Relaxed crystal structures

Ni6GeB2 (Immm), relaxed in r2SCAN:
{"group": "Immm", "cell": {"a": 6.68, "b": 6.86, "c": 7.583}, "sites": [["Ni", "8l", 0, 0.2039, 0.2408], ["Ni", "8m", 0.3113, 0, 0.327], ["Ni", "8n", 0.2962, 0.1885, 0], ["Ge", "2a", 0, 0, 0], ["Ge", "2c", 0.5, 0.5, 0], ["B", "4g", 0, 0.352, 0], ["B", "4j", 0.5, 0, 0.1202]]}

Ta6Ni16Ge7C (Fm-3m), relaxed in r2SCAN:
{"group": "Fm-3m", "cell": {"a": 11.337}, "sites": [["Ta", "24e", 0.1967, 0, 0], ["Ni", "32f", 0.1681, 0.1681, 0.1681], ["Ni", "32f", 0.3828, 0.3828, 0.3828], ["Ge", "4b", 0.5, 0.5, 0.5], ["Ge", "24d", 0, 0.25, 0.25], ["C", "4a", 0, 0, 0]]}

Ta4Mo2Ni16Ge7 (I4/mmm), relaxed in r2SCAN:
{"group": "I4/mmm", "cell": {"a": 8.046, "c": 11.215}, "sites": [["Mo", "4e", 0, 0, 0.1477], ["Ta", "8h", 0.1978, 0.1978, 0], ["Ni", "16n", 0, 0.3397, 0.1683], ["Ni", "16n", 0, 0.234, 0.3811], ["Ge", "2b", 0, 0, 0.5], ["Ge", "4c", 0, 0.5, 0], ["Ge", "8f", 0.25, 0.25, 0.25]]}

Ta4V2Ni16Ge7 (I4/mmm), relaxed in r2SCAN:
{"group": "I4/mmm", "cell": {"a": 8.024, "c": 11.24}, "sites": [["V", "4e", 0, 0, 0.1635], ["Ta", "8h", 0.2017, 0.2017, 0], ["Ni", "16n", 0, 0.3346, 0.1669], ["Ni", "16n", 0, 0.2357, 0.3826], ["Ge", "2b", 0, 0, 0.5], ["Ge", "4c", 0, 0.5, 0], ["Ge", "8f", 0.25, 0.25, 0.25]]}

Ta6Ni16Ge3Si4 (I4/mmm), relaxed in r2SCAN:
{"group": "I4/mmm", "cell": {"a": 7.926, "c": 11.249}, "sites": [["Ta", "4e", 0, 0, 0.2032], ["Ta", "8h", 0.2025, 0.2025, 0], ["Ni", "16n", 0, 0.3313, 0.1692], ["Ni", "16n", 0, 0.2341, 0.3801], ["Ge", "2b", 0, 0, 0.5], ["Ge", "4c", 0, 0.5, 0], ["Si", "8f", 0.25, 0.25, 0.25]]}

Ta6Ni16Ga4Ge3 (I4/mmm), relaxed in r2SCAN:
{"group": "I4/mmm", "cell": {"a": 8.027, "c": 11.315}, "sites": [["Ta", "4e", 0, 0, 0.2021], ["Ta", "8h", 0.2018, 0.2018, 0], ["Ni", "16n", 0, 0.3311, 0.1644], ["Ni", "16n", 0, 0.2353, 0.3822], ["Ge", "2b", 0, 0, 0.5], ["Ge", "4c", 0, 0.5, 0], ["Ga", "8f", 0.25, 0.25, 0.25]]}

Ta6Ni16Ge3As4 (I4/mmm), relaxed in r2SCAN:
{"group": "I4/mmm", "cell": {"a": 7.992, "c": 11.382}, "sites": [["Ta", "4e", 0, 0, 0.2026], ["Ta", "8h", 0.199, 0.199, 0], ["Ni", "16n", 0, 0.3327, 0.1675], ["Ni", "16n", 0, 0.234, 0.3843], ["Ge", "2b", 0, 0, 0.5], ["Ge", "4c", 0, 0.5, 0], ["As", "8f", 0.25, 0.25, 0.25]]}

Nb6Ni16Ge3As4 (I4/mmm), relaxed in r2SCAN:
{"group": "I4/mmm", "cell": {"a": 8.007, "c": 11.411}, "sites": [["Nb", "4e", 0, 0, 0.2048], ["Nb", "8h", 0.2001, 0.2001, 0], ["Ni", "16n", 0, 0.3355, 0.1691], ["Ni", "16n", 0, 0.2342, 0.3844], ["Ge", "2b", 0, 0, 0.5], ["Ge", "4c", 0, 0.5, 0], ["As", "8f", 0.25, 0.25, 0.25]]}

Nb6Ni16Ge3As4 (R-3m), relaxed in r2SCAN:
{"group": "R-3m", "cell": {"a": 8.037, "c": 19.627}, "sites": [["Nb", "18h", 0.1343, 0.8657, 0.0661], ["Ni", "6c", 0, 0, 0.1673], ["Ni", "18h", 0.7752, 0.2248, 0.0571], ["Ni", "6c", 0, 0, 0.3832], ["Ni", "18h", 0.4874, 0.5126, 0.1277], ["As", "3b", 0, 0, 0.5], ["As", "9d", 0.5, 0, 0.5], ["Ge", "9e", 0.5, 0, 0]]}
